Relaxed point defects in CuGaTeSe (I212121)

Each is one defect in a periodic cell, named by the atoms that it adds and removes. Nearby atoms may have rearranged, and its site needn't be the most stable one. Unless it was free, the lattice is the bulk crystal's, which may come from another functional.

Bi in place of one Se atom (BiCu12Ga12Se11Te12, charge +1), relaxed in HSE06:
48
Lattice="-2.8944 -8.724 -5.7419 2.8944 -8.724 5.7419 -11.5778 0 0" pbc="T T T"
Ga -11.498 -10.209 -4.375
Ga -5.787 -10.23 -4.43
Cu -8.668 -7.327 -4.433
Cu -3.098 -6.979 -4.305
Te -4.22 -8.771 -2.964
Te -7.301 -11.631 -2.859
Te -1.512 -11.642 -2.887
Te -7.316 -5.834 -2.875
Te -10.003 -8.775 -2.803
Te -1.478 -5.78 -2.829
Ga -11.598 -13.073 -1.365
Ga -5.734 -13.048 -1.385
Ga -11.569 -7.319 -1.351
Ga -5.766 -7.286 -1.4
Cu -2.892 -10.187 -1.316
Cu -8.701 -4.38 -1.286
Cu -2.962 -4.374 -1.281
Cu -8.645 -10.206 -1.223
Bi -10.129 -17.227 -0.004
Se -7.136 -14.471 0.034
Se -1.544 -14.47 -0.045
Se -10.129 -11.693 -0.005
Se -4.34 -11.611 -0.005
Se -7.179 -8.707 -0.005
Se -1.499 -8.706 -0.006
Se -10.128 -5.881 -0.005
Se -4.34 -5.891 -0.006
Se -7.201 -2.963 0.009
Se -1.478 -2.963 -0.018
Se -4.34 -0.062 -0.005
Cu -0.035 -10.205 1.215
Cu -5.788 -10.188 1.307
Ga -8.687 -7.32 1.34
Cu -5.716 -4.374 1.271
Cu 0.021 -4.382 1.277
Ga -8.659 -13.074 1.354
Ga -2.945 -13.047 1.375
Ga -2.914 -7.286 1.388
Te 1.324 -8.773 2.794
Te -7.202 -5.779 2.818
Te -7.169 -11.642 2.876
Te -1.378 -11.631 2.851
Te -1.365 -5.836 2.864
Te -4.46 -8.77 2.953
Cu -5.583 -6.978 4.295
Ga -8.76 -10.208 4.365
Ga -2.894 -10.229 4.419
Cu -0.011 -7.326 4.424

Bi in place of one Se atom (BiCu12Ga12Se11Te12, atomic moments summing to 0.7 μB), relaxed in HSE06:
48
Lattice="-2.8944 -8.724 -5.7419 2.8944 -8.724 5.7419 -11.5778 0 0" pbc="T T T"
Ga -11.519 -10.197 -4.387
Ga -5.788 -10.214 -4.404
Cu -8.668 -7.317 -4.436
Cu -3.093 -7.022 -4.28
Te -7.305 -11.636 -2.858
Te -1.497 -11.644 -2.883
Te -4.265 -8.757 -2.894
Te -7.317 -5.83 -2.867
Te -10 -8.776 -2.814
Te -1.483 -5.77 -2.815
Ga -11.603 -13.098 -1.362
Ga -5.74 -13.061 -1.384
Ga -11.55 -7.306 -1.37
Ga -5.797 -7.298 -1.372
Cu -2.88 -10.196 -1.311
Cu -8.693 -4.362 -1.284
Cu -2.962 -4.364 -1.266
Cu -8.656 -10.211 -1.222
Bi -10.129 -17.217 -0.006
Se -7.143 -14.484 0.014
Se -1.536 -14.483 -0.024
Se -10.129 -11.715 -0.004
Se -4.34 -11.627 -0.005
Se -7.216 -8.704 0.022
Se -1.462 -8.705 -0.032
Se -10.129 -5.866 -0.005
Se -4.339 -5.9 -0.006
Se -7.191 -2.934 -0.003
Se -1.488 -2.936 -0.007
Se -4.339 -0.061 -0.005
Cu -0.023 -10.211 1.215
Cu -5.799 -10.197 1.302
Cu -5.716 -4.363 1.253
Cu 0.013 -4.364 1.275
Ga -8.655 -13.101 1.352
Ga -2.94 -13.06 1.374
Ga -8.706 -7.305 1.361
Ga -2.883 -7.299 1.36
Te -1.375 -11.636 2.849
Te 1.322 -8.773 2.805
Te -7.197 -5.767 2.804
Te -7.184 -11.645 2.873
Te -4.416 -8.757 2.884
Te -1.364 -5.832 2.857
Cu -5.589 -7.019 4.268
Ga -8.739 -10.198 4.377
Ga -2.892 -10.212 4.393
Cu -0.012 -7.316 4.427

Bi in place of one Se atom (BiCu12Ga12Se11Te12, charge -1), loosely relaxed in HSE06:
48
Lattice="-2.8944 -8.724 -5.7419 2.8944 -8.724 5.7419 -11.5778 0 0" pbc="T T T"
Ga -11.556 -10.172 -4.405
Ga -5.778 -10.192 -4.383
Cu -8.668 -7.304 -4.445
Cu -3.072 -7.095 -4.267
Te -1.48 -11.659 -2.869
Te -7.304 -11.629 -2.86
Te -7.316 -5.829 -2.862
Te -9.999 -8.77 -2.83
Te -4.3 -8.742 -2.83
Te -1.502 -5.767 -2.803
Ga -11.6 -13.134 -1.357
Ga -5.749 -13.068 -1.381
Ga -11.533 -7.285 -1.398
Cu -2.867 -10.203 -1.311
Ga -5.828 -7.314 -1.34
Cu -8.686 -4.346 -1.287
Cu -8.672 -10.211 -1.225
Cu -2.966 -4.35 -1.25
Se -1.419 -8.705 -0.06
Bi -10.128 -17.174 -0.007
Se -7.158 -14.505 -0.019
Se -1.52 -14.503 0.009
Se -10.129 -11.736 -0.004
Se -4.34 -11.633 -0.005
Se -7.259 -8.704 0.049
Se -10.128 -5.851 -0.005
Se -4.339 -5.909 -0.006
Se -7.186 -2.912 -0.009
Se -1.493 -2.912 -0.001
Se -4.34 -0.059 -0.005
Cu -0.009 -10.212 1.217
Cu -5.712 -4.352 1.239
Ga -8.657 -13.137 1.347
Cu -5.814 -10.204 1.302
Ga -2.85 -7.314 1.328
Cu 0.005 -4.349 1.278
Ga -2.93 -13.068 1.37
Ga -8.724 -7.285 1.388
Te 1.319 -8.769 2.822
Te -4.38 -8.74 2.815
Te -7.179 -5.766 2.792
Te -7.204 -11.659 2.858
Te -1.378 -11.63 2.852
Te -1.363 -5.831 2.854
Cu -5.606 -7.091 4.255
Ga -8.702 -10.171 4.396
Ga -2.903 -10.19 4.372
Cu -0.009 -7.302 4.438
